Relaxed structures from a DFT study of these cases:
- the etch step (*Si)2(*SiH)Si(OH) + H2O2(g) → (*Si)2Si(OH)2 + *SiH(OH) (H2O2 breaking the Si-Si dimer bond) on Si(100)-(2×1), with one H on each dimer atom
- the etch step H2O2(g) → H2O (near the surface, with no covalent bond to it) + O (on the site's own Si and its neighbour Si), with the surface's Si-Si (the named bond) parted (the first reaction of H2O2 near the Si-Si dimer bond of (*Si)2(*SiH)Si(OH)) on Si(100)-(2×1), with one H on each dimer atom

They can include metastable forms and reference structures, such as a clean host or a free molecule. Learned potentials proposed many of the starting structures, and made any amorphous part.

A slab (H26O3Si56), relaxed in r2SCAN+rVV10 with the first 32 atoms held:
85
Lattice="10.8715 0 0 0 10.8715 0 0 0 27.5" pbc="T T F"
H 0.806 0.806 6.005
H 6.239 0.804 6
H 1.912 1.912 6.005
H 7.35 1.914 6
H 3.524 3.524 6.005
H 8.957 3.522 6
H 4.63 4.63 6.005
H 10.068 4.632 6
H 0.804 6.239 6
H 6.242 6.242 6.005
H 7.348 7.348 6.005
H 1.914 7.35 6
H 3.522 8.957 6
H 8.959 8.959 6.005
H 4.632 10.068 6
H 10.066 10.066 6.005
Si 0 0 6.928
Si 5.436 0 6.928
Si 2.718 2.718 6.928
Si 8.154 2.718 6.928
Si 0 5.436 6.928
Si 5.436 5.436 6.928
Si 2.718 8.154 6.928
Si 8.154 8.154 6.928
Si 4.077 1.359 8.287
Si 9.513 1.359 8.287
Si 1.359 4.077 8.287
Si 6.795 4.077 8.287
Si 4.077 6.795 8.287
Si 9.513 6.795 8.287
Si 1.359 9.513 8.287
Si 6.795 9.513 8.287
Si 8.129 0.023 9.643
Si 5.459 2.693 9.644
Si 10.851 2.741 9.643
Si 8.177 5.413 9.643
Si 2.695 5.457 9.644
Si 0.023 8.129 9.643
Si 5.411 8.179 9.642
Si 2.74 10.853 9.644
Si 1.362 1.364 10.923
Si 4.075 4.072 10.92
Si 6.794 6.796 10.915
Si 9.512 9.511 10.914
Si 6.792 1.356 11.086
Si 9.514 4.077 11.081
Si 1.359 6.793 11.084
Si 4.077 9.518 11.082
Si 5.441 5.428 12.227
Si 8.154 8.152 12.232
Si 0.002 10.868 12.227
Si 2.726 2.715 12.251
Si 5.432 0 12.493
Si 8.158 2.716 12.477
Si 0 5.434 12.486
Si 2.715 8.161 12.476
Si 9.591 1.279 13.714
Si 1.433 4.004 13.739
Si 6.723 4.146 13.717
Si 4.157 6.726 13.705
Si 9.438 6.871 13.724
Si 6.875 9.437 13.726
Si 1.286 9.595 13.723
Si 4.003 1.431 13.751
Si 0.507 2.197 14.94
Si 4.944 3.226 14.949
Si 3.235 4.941 14.933
Si 7.652 5.933 14.938
Si 5.951 7.638 14.934
Si 10.37 8.66 14.94
Si 8.667 10.364 14.941
Si 2.21 0.498 14.969
H 0.051 2.576 16.315
H 5.34 2.885 16.345
H 8.025 5.556 16.334
H 5.559 8.005 16.331
H 10.747 8.284 16.335
H 8.293 10.746 16.335
H 2.562 0.085 16.356
O 2.757 5.367 16.487
H 3.25 6.08 16.903
O 2.72 2.726 17.348
H 2.634 3.697 17.389
H 1.021 2.094 17.869
O 1.812 2.299 18.391

A slab (H26O3Si56), relaxed in r2SCAN+rVV10 with the first 32 atoms held:
85
Lattice="10.8715 0 0 0 10.8715 0 0 0 27.5" pbc="T T F"
H 0.806 0.806 6.005
H 6.239 0.804 6
H 1.912 1.912 6.005
H 7.35 1.914 6
H 3.524 3.524 6.005
H 8.957 3.522 6
H 4.63 4.63 6.005
H 10.068 4.632 6
H 0.804 6.239 6
H 6.242 6.242 6.005
H 7.348 7.348 6.005
H 1.914 7.35 6
H 3.522 8.957 6
H 8.959 8.959 6.005
H 4.632 10.068 6
H 10.066 10.066 6.005
Si 0 0 6.928
Si 5.436 0 6.928
Si 2.718 2.718 6.928
Si 8.154 2.718 6.928
Si 0 5.436 6.928
Si 5.436 5.436 6.928
Si 2.718 8.154 6.928
Si 8.154 8.154 6.928
Si 4.077 1.359 8.287
Si 9.513 1.359 8.287
Si 1.359 4.077 8.287
Si 6.795 4.077 8.287
Si 4.077 6.795 8.287
Si 9.513 6.795 8.287
Si 1.359 9.513 8.287
Si 6.795 9.513 8.287
Si 8.13 0.024 9.644
Si 5.46 2.694 9.644
Si 10.847 2.742 9.643
Si 8.174 5.413 9.643
Si 2.696 5.458 9.644
Si 0.024 8.13 9.643
Si 5.412 8.175 9.643
Si 2.741 10.85 9.643
Si 1.359 1.362 10.917
Si 4.081 4.078 10.919
Si 6.791 6.792 10.92
Si 9.512 9.512 10.915
Si 6.796 1.36 11.087
Si 9.508 4.075 11.082
Si 1.36 6.795 11.083
Si 4.078 9.513 11.081
Si 0 0 12.23
Si 2.724 2.717 12.232
Si 5.44 5.428 12.244
Si 8.153 8.153 12.23
Si 8.153 2.72 12.492
Si 10.865 5.437 12.478
Si 2.723 8.153 12.482
Si 5.438 10.868 12.482
Si 9.59 1.279 13.726
Si 4.006 1.433 13.721
Si 1.425 3.999 13.718
Si 6.724 4.153 13.746
Si 4.155 6.721 13.731
Si 9.426 6.863 13.722
Si 6.869 9.429 13.723
Si 1.286 9.589 13.72
Si 2.216 0.506 14.94
Si 0.51 2.205 14.942
Si 3.23 4.908 14.932
Si 10.365 8.655 14.93
Si 8.66 10.358 14.941
Si 4.937 3.209 14.952
Si 7.648 5.944 14.971
Si 5.947 7.647 14.957
H 2.591 0.126 16.335
H 0.135 2.587 16.336
H 5.557 8.064 16.333
H 10.75 8.273 16.325
H 8.29 10.729 16.339
H 5.278 2.828 16.351
H 8.067 5.573 16.351
O 2.873 5.259 16.539
H 2.108 5.818 16.7
H 4.467 5.475 17.418
O 5.425 5.619 17.55
O 5.775 4.467 18.362
H 5.953 4.901 19.206

A slab (H26O3Si56), relaxed in r2SCAN+rVV10 with the first 32 atoms held:
85
Lattice="10.8715 0 0 0 10.8715 0 0 0 27.5" pbc="T T F"
H 0.806 0.806 6.005
H 6.239 0.804 6
H 1.912 1.912 6.005
H 7.35 1.914 6
H 3.524 3.524 6.005
H 8.957 3.522 6
H 4.63 4.63 6.005
H 10.068 4.632 6
H 0.804 6.239 6
H 6.242 6.242 6.005
H 7.348 7.348 6.005
H 1.914 7.35 6
H 3.522 8.957 6
H 8.959 8.959 6.005
H 4.632 10.068 6
H 10.066 10.066 6.005
Si 0 0 6.928
Si 5.436 0 6.928
Si 2.718 2.718 6.928
Si 8.154 2.718 6.928
Si 0 5.436 6.928
Si 5.436 5.436 6.928
Si 2.718 8.154 6.928
Si 8.154 8.154 6.928
Si 4.077 1.359 8.287
Si 9.513 1.359 8.287
Si 1.359 4.077 8.287
Si 6.795 4.077 8.287
Si 4.077 6.795 8.287
Si 9.513 6.795 8.287
Si 1.359 9.513 8.287
Si 6.795 9.513 8.287
Si 8.131 0.022 9.644
Si 5.46 2.693 9.642
Si 10.849 2.742 9.644
Si 8.174 5.414 9.643
Si 2.695 5.459 9.644
Si 0.024 8.129 9.643
Si 5.412 8.177 9.644
Si 2.741 10.85 9.643
Si 1.359 1.36 10.919
Si 4.079 4.076 10.916
Si 6.792 6.794 10.919
Si 9.512 9.51 10.917
Si 6.794 1.357 11.085
Si 9.51 4.076 11.081
Si 1.36 6.797 11.084
Si 4.078 9.515 11.083
Si 2.724 2.717 12.234
Si 5.436 5.43 12.236
Si 8.152 8.153 12.234
Si 0.002 10.868 12.231
Si 8.153 2.716 12.485
Si 10.869 5.436 12.479
Si 2.721 8.156 12.483
Si 5.437 10.868 12.488
Si 9.587 1.276 13.72
Si 4.005 1.435 13.73
Si 1.436 4.007 13.718
Si 6.72 4.148 13.729
Si 4.152 6.719 13.725
Si 9.438 6.871 13.725
Si 6.873 9.432 13.732
Si 1.284 9.589 13.728
Si 2.213 0.508 14.948
Si 0.506 2.209 14.93
Si 7.648 5.941 14.945
Si 10.368 8.659 14.949
Si 8.662 10.362 14.95
Si 4.932 3.224 14.953
Si 3.225 4.93 14.958
Si 5.942 7.644 14.951
H 2.583 0.137 16.345
H 0.115 2.583 16.326
H 8.034 5.561 16.339
H 5.563 8.018 16.343
H 10.747 8.275 16.341
H 8.289 10.743 16.344
H 5.299 2.853 16.352
O 2.823 5.315 16.521
H 1.937 5.704 16.628
H 10.578 4.686 16.9
O 0.256 5.292 17.422
H 1.782 4.331 17.971
O 0.881 4.361 18.342

A slab (H26O3Si56), relaxed in r2SCAN+rVV10 with the first 32 atoms held:
85
Lattice="10.8715 0 0 0 10.8715 0 0 0 27.5" pbc="T T F"
H 0.806 0.806 6.005
H 6.239 0.804 6
H 1.912 1.912 6.005
H 7.35 1.914 6
H 3.524 3.524 6.005
H 8.957 3.522 6
H 4.63 4.63 6.005
H 10.068 4.632 6
H 0.804 6.239 6
H 6.242 6.242 6.005
H 7.348 7.348 6.005
H 1.914 7.35 6
H 3.522 8.957 6
H 8.959 8.959 6.005
H 4.632 10.068 6
H 10.066 10.066 6.005
Si 0 0 6.928
Si 5.436 0 6.928
Si 2.718 2.718 6.928
Si 8.154 2.718 6.928
Si 0 5.436 6.928
Si 5.436 5.436 6.928
Si 2.718 8.154 6.928
Si 8.154 8.154 6.928
Si 4.077 1.359 8.287
Si 9.513 1.359 8.287
Si 1.359 4.077 8.287
Si 6.795 4.077 8.287
Si 4.077 6.795 8.287
Si 9.513 6.795 8.287
Si 1.359 9.513 8.287
Si 6.795 9.513 8.287
Si 8.131 0.023 9.643
Si 5.46 2.693 9.643
Si 10.848 2.742 9.643
Si 8.175 5.413 9.643
Si 2.695 5.459 9.643
Si 0.023 8.13 9.643
Si 5.412 8.176 9.643
Si 2.74 10.851 9.644
Si 1.359 1.362 10.92
Si 4.078 4.076 10.915
Si 6.794 6.794 10.918
Si 9.513 9.512 10.918
Si 6.796 1.358 11.085
Si 9.512 4.077 11.082
Si 1.358 6.794 11.084
Si 4.076 9.514 11.081
Si 2.721 2.723 12.236
Si 5.438 5.429 12.233
Si 8.154 8.152 12.234
Si 0.002 10.87 12.234
Si 8.158 2.716 12.485
Si 10.868 5.436 12.483
Si 2.718 8.156 12.481
Si 5.438 10.867 12.483
Si 9.59 1.278 13.727
Si 4.002 1.43 13.721
Si 1.43 4.004 13.727
Si 6.727 4.154 13.727
Si 4.152 6.719 13.717
Si 9.434 6.87 13.727
Si 6.872 9.433 13.727
Si 1.282 9.587 13.727
Si 2.212 0.507 14.943
Si 0.508 2.209 14.943
Si 4.928 3.225 14.925
Si 5.945 7.639 14.942
Si 10.366 8.656 14.948
Si 8.663 10.36 14.946
Si 3.214 4.945 14.953
Si 7.651 5.94 14.956
H 2.593 0.135 16.338
H 0.133 2.585 16.338
H 5.322 2.81 16.313
H 8.037 5.563 16.345
H 5.556 8.022 16.334
H 10.744 8.279 16.341
H 8.283 10.741 16.339
O 2.819 5.479 16.476
H 2.985 4.873 17.217
H 4.595 6.025 17.329
O 5.289 5.572 17.842
H 4.946 3.726 17.965
O 4.509 4.478 18.395

A slab (H26O3Si56), relaxed in r2SCAN+rVV10 with the first 32 atoms held:
85
Lattice="10.8715 0 0 0 10.8715 0 0 0 27.5" pbc="T T F"
H 0.806 0.806 6.005
H 6.239 0.804 6
H 1.912 1.912 6.005
H 7.35 1.914 6
H 3.524 3.524 6.005
H 8.957 3.522 6
H 4.63 4.63 6.005
H 10.068 4.632 6
H 0.804 6.239 6
H 6.242 6.242 6.005
H 7.348 7.348 6.005
H 1.914 7.35 6
H 3.522 8.957 6
H 8.959 8.959 6.005
H 4.632 10.068 6
H 10.066 10.066 6.005
Si 0 0 6.928
Si 5.436 0 6.928
Si 2.718 2.718 6.928
Si 8.154 2.718 6.928
Si 0 5.436 6.928
Si 5.436 5.436 6.928
Si 2.718 8.154 6.928
Si 8.154 8.154 6.928
Si 4.077 1.359 8.287
Si 9.513 1.359 8.287
Si 1.359 4.077 8.287
Si 6.795 4.077 8.287
Si 4.077 6.795 8.287
Si 9.513 6.795 8.287
Si 1.359 9.513 8.287
Si 6.795 9.513 8.287
Si 8.131 0.025 9.643
Si 5.461 2.695 9.644
Si 10.846 2.742 9.642
Si 8.172 5.414 9.644
Si 2.697 5.459 9.644
Si 0.025 8.13 9.643
Si 5.412 8.175 9.644
Si 2.741 10.848 9.643
Si 1.357 1.36 10.915
Si 4.082 4.079 10.919
Si 6.789 6.792 10.924
Si 9.514 9.513 10.914
Si 6.797 1.361 11.086
Si 9.507 4.077 11.081
Si 1.361 6.795 11.084
Si 4.077 9.511 11.081
Si 0.001 0 12.232
Si 2.726 2.713 12.227
Si 8.157 8.152 12.227
Si 5.438 5.428 12.251
Si 8.153 2.722 12.492
Si 10.864 5.439 12.476
Si 2.72 8.154 12.486
Si 5.438 10.868 12.478
Si 9.588 1.279 13.726
Si 4.008 1.431 13.718
Si 1.428 3.998 13.704
Si 4.15 6.721 13.74
Si 9.431 6.868 13.723
Si 6.874 9.434 13.715
Si 1.282 9.588 13.725
Si 6.723 4.151 13.751
Si 2.22 0.504 14.938
Si 0.515 2.204 14.934
Si 4.928 3.21 14.949
Si 3.212 4.919 14.932
Si 5.956 7.647 14.94
Si 10.365 8.655 14.941
Si 8.662 10.358 14.942
Si 7.656 5.943 14.969
H 2.594 0.133 16.335
H 0.148 2.596 16.33
H 5.269 2.815 16.345
H 5.578 8.1 16.316
H 10.743 8.277 16.335
H 8.279 10.733 16.335
H 8.069 5.591 16.356
O 2.785 5.396 16.486
H 2.069 4.905 16.899
O 5.425 5.428 17.362
H 4.454 5.518 17.393
H 6.072 7.121 17.88
O 5.842 6.339 18.406

A slab (H26O3Si56), relaxed in r2SCAN+rVV10 with the first 32 atoms held:
85
Lattice="10.8715 0 0 0 10.8715 0 0 0 27.5" pbc="T T F"
H 0.806 0.806 6.005
H 6.239 0.804 6
H 1.912 1.912 6.005
H 7.35 1.914 6
H 3.524 3.524 6.005
H 8.957 3.522 6
H 4.63 4.63 6.005
H 10.068 4.632 6
H 0.804 6.239 6
H 6.242 6.242 6.005
H 7.348 7.348 6.005
H 1.914 7.35 6
H 3.522 8.957 6
H 8.959 8.959 6.005
H 4.632 10.068 6
H 10.066 10.066 6.005
Si 0 0 6.928
Si 5.436 0 6.928
Si 2.718 2.718 6.928
Si 8.154 2.718 6.928
Si 0 5.436 6.928
Si 5.436 5.436 6.928
Si 2.718 8.154 6.928
Si 8.154 8.154 6.928
Si 4.077 1.359 8.287
Si 9.513 1.359 8.287
Si 1.359 4.077 8.287
Si 6.795 4.077 8.287
Si 4.077 6.795 8.287
Si 9.513 6.795 8.287
Si 1.359 9.513 8.287
Si 6.795 9.513 8.287
Si 8.131 0.023 9.643
Si 5.46 2.695 9.643
Si 10.849 2.741 9.643
Si 8.173 5.414 9.644
Si 2.695 5.46 9.644
Si 0.025 8.13 9.643
Si 5.412 8.176 9.644
Si 2.741 10.849 9.644
Si 1.361 1.361 10.918
Si 4.079 4.079 10.915
Si 6.789 6.793 10.923
Si 9.513 9.51 10.917
Si 6.795 1.357 11.083
Si 9.513 4.079 11.08
Si 1.36 6.797 11.085
Si 4.076 9.511 11.083
Si 2.724 2.721 12.231
Si 5.43 5.433 12.244
Si 8.154 8.151 12.233
Si 0.002 10.87 12.231
Si 8.155 2.72 12.479
Si -0.001 5.436 12.481
Si 2.722 8.152 12.489
Si 5.439 10.864 12.482
Si 9.583 1.277 13.717
Si 4.014 1.438 13.717
Si 1.448 4.017 13.718
Si 6.722 4.148 13.725
Si 4.148 6.718 13.743
Si 9.436 6.869 13.725
Si 6.872 9.431 13.726
Si 1.279 9.583 13.729
Si 2.21 0.519 14.92
Si 0.503 2.223 14.913
Si 4.937 3.219 14.941
Si 7.648 5.939 14.945
Si 10.361 8.657 14.95
Si 8.66 10.362 14.943
Si 3.229 4.934 14.979
Si 5.947 7.644 14.951
H 2.575 0.181 16.338
H 0.136 2.585 16.319
H 5.314 2.832 16.333
H 8.03 5.561 16.338
H 5.579 8.029 16.345
H 10.739 8.282 16.344
H 8.282 10.746 16.337
O 2.835 5.387 16.513
H 2.637 4.639 17.1
H 2.28 2.092 17.356
O 2.36 2.9 17.889
O 3.595 2.641 18.606
H 3.248 2.495 19.496

A slab (H26O3Si56), relaxed in r2SCAN+rVV10 with the first 32 atoms held:
85
Lattice="10.8715 0 0 0 10.8715 0 0 0 27.5" pbc="T T F"
H 0.806 0.806 6.005
H 6.239 0.804 6
H 1.912 1.912 6.005
H 7.35 1.914 6
H 3.524 3.524 6.005
H 8.957 3.522 6
H 4.63 4.63 6.005
H 10.068 4.632 6
H 0.804 6.239 6
H 6.242 6.242 6.005
H 7.348 7.348 6.005
H 1.914 7.35 6
H 3.522 8.957 6
H 8.959 8.959 6.005
H 4.632 10.068 6
H 10.066 10.066 6.005
Si 0 0 6.928
Si 5.436 0 6.928
Si 2.718 2.718 6.928
Si 8.154 2.718 6.928
Si 0 5.436 6.928
Si 5.436 5.436 6.928
Si 2.718 8.154 6.928
Si 8.154 8.154 6.928
Si 4.077 1.359 8.287
Si 9.513 1.359 8.287
Si 1.359 4.077 8.287
Si 6.795 4.077 8.287
Si 4.077 6.795 8.287
Si 9.513 6.795 8.287
Si 1.359 9.513 8.287
Si 6.795 9.513 8.287
Si 8.133 0.02 9.642
Si 5.461 2.692 9.643
Si 10.869 2.734 9.643
Si 8.16 5.42 9.641
Si 2.691 5.463 9.646
Si 0.023 8.13 9.644
Si 5.419 8.158 9.644
Si 2.733 10.866 9.642
Si 4.075 4.076 10.914
Si 9.514 9.512 10.919
Si 1.387 1.383 10.961
Si 9.521 4.086 11.038
Si 6.77 6.768 10.958
Si 4.067 9.506 11.041
Si 6.797 1.356 11.081
Si 1.356 6.798 11.089
Si 0.008 0.003 12.235
Si 8.149 8.147 12.234
Si 2.755 2.764 12.298
Si 5.39 5.398 12.292
Si 8.191 2.731 12.437
Si 5.422 10.837 12.442
Si 10.847 5.429 12.464
Si 2.722 8.18 12.465
Si 9.59 1.291 13.708
Si 4.014 1.384 13.726
Si 1.403 4.029 13.742
Si 6.766 4.131 13.714
Si 4.127 6.751 13.737
Si 9.438 6.876 13.727
Si 6.861 9.435 13.71
Si 1.278 9.589 13.732
Si 0.498 2.212 14.945
Si 7.646 5.948 14.944
Si 5.94 7.654 14.945
Si 10.345 8.679 14.94
Si 8.652 10.372 14.908
Si 2.202 0.503 14.96
Si 5.65 2.497 14.985
Si 2.628 5.534 15.094
H 6.698 1.482 15.302
O 1.564 6.687 15.617
H 0.109 2.575 16.342
H 8.018 5.57 16.343
H 5.581 8.032 16.344
H 8.287 10.739 16.309
H 2.575 0.128 16.355
H 10.621 8.395 16.377
O 5.052 3.003 16.473
H 3.855 4.166 16.48
O 3.211 4.903 16.475
H 1.287 6.594 16.534
H 5.716 3.211 17.137

A slab (H26O3Si56), relaxed in r2SCAN+rVV10 with the first 32 atoms held:
85
Lattice="10.8715 0 0 0 10.8715 0 0 0 27.5" pbc="T T F"
H 0.806 0.806 6.005
H 6.239 0.804 6
H 1.912 1.912 6.005
H 7.35 1.914 6
H 3.524 3.524 6.005
H 8.957 3.522 6
H 4.63 4.63 6.005
H 10.068 4.632 6
H 0.804 6.239 6
H 6.242 6.242 6.005
H 7.348 7.348 6.005
H 1.914 7.35 6
H 3.522 8.957 6
H 8.959 8.959 6.005
H 4.632 10.068 6
H 10.066 10.066 6.005
Si 0 0 6.928
Si 5.436 0 6.928
Si 2.718 2.718 6.928
Si 8.154 2.718 6.928
Si 0 5.436 6.928
Si 5.436 5.436 6.928
Si 2.718 8.154 6.928
Si 8.154 8.154 6.928
Si 4.077 1.359 8.287
Si 9.513 1.359 8.287
Si 1.359 4.077 8.287
Si 6.795 4.077 8.287
Si 4.077 6.795 8.287
Si 9.513 6.795 8.287
Si 1.359 9.513 8.287
Si 6.795 9.513 8.287
Si 8.131 0.023 9.642
Si 5.461 2.692 9.645
Si 10.868 2.735 9.644
Si 8.162 5.419 9.644
Si 2.692 5.461 9.646
Si 0.022 8.131 9.644
Si 5.419 8.155 9.642
Si 2.732 10.868 9.641
Si 4.075 4.077 10.916
Si 9.513 9.515 10.917
Si 1.386 1.387 10.961
Si 9.519 4.081 11.045
Si 6.769 6.764 10.959
Si 4.071 9.509 11.031
Si 6.798 1.357 11.084
Si 1.357 6.797 11.087
Si 0.005 0.008 12.233
Si 8.145 8.15 12.228
Si 2.767 2.753 12.302
Si 5.4 5.385 12.299
Si 8.181 2.737 12.45
Si 5.416 10.839 12.437
Si 10.849 5.431 12.466
Si 2.717 8.191 12.452
Si 9.587 1.294 13.709
Si 4.035 1.388 13.734
Si 1.399 4.011 13.744
Si 6.747 4.112 13.747
Si 4.137 6.772 13.712
Si 9.429 6.876 13.719
Si 6.859 9.44 13.704
Si 1.277 9.594 13.726
Si 7.648 5.939 14.945
Si 5.95 7.653 14.94
Si 10.336 8.689 14.922
Si 8.644 10.378 14.911
Si 2.217 0.497 14.952
Si 0.502 2.195 14.956
Si 2.63 5.549 15.028
Si 5.652 2.478 15.063
H 6.707 1.451 15.283
O 1.648 6.733 15.634
H 0.913 6.468 16.196
H 2.578 0.115 16.349
H 8.032 5.591 16.346
H 5.572 8.027 16.338
H 8.287 10.731 16.316
H 0.117 2.567 16.35
O 3.301 4.807 16.369
H 10.623 8.376 16.353
O 5.168 2.901 16.568
H 4.421 3.528 16.581
H 3.616 5.438 17.028
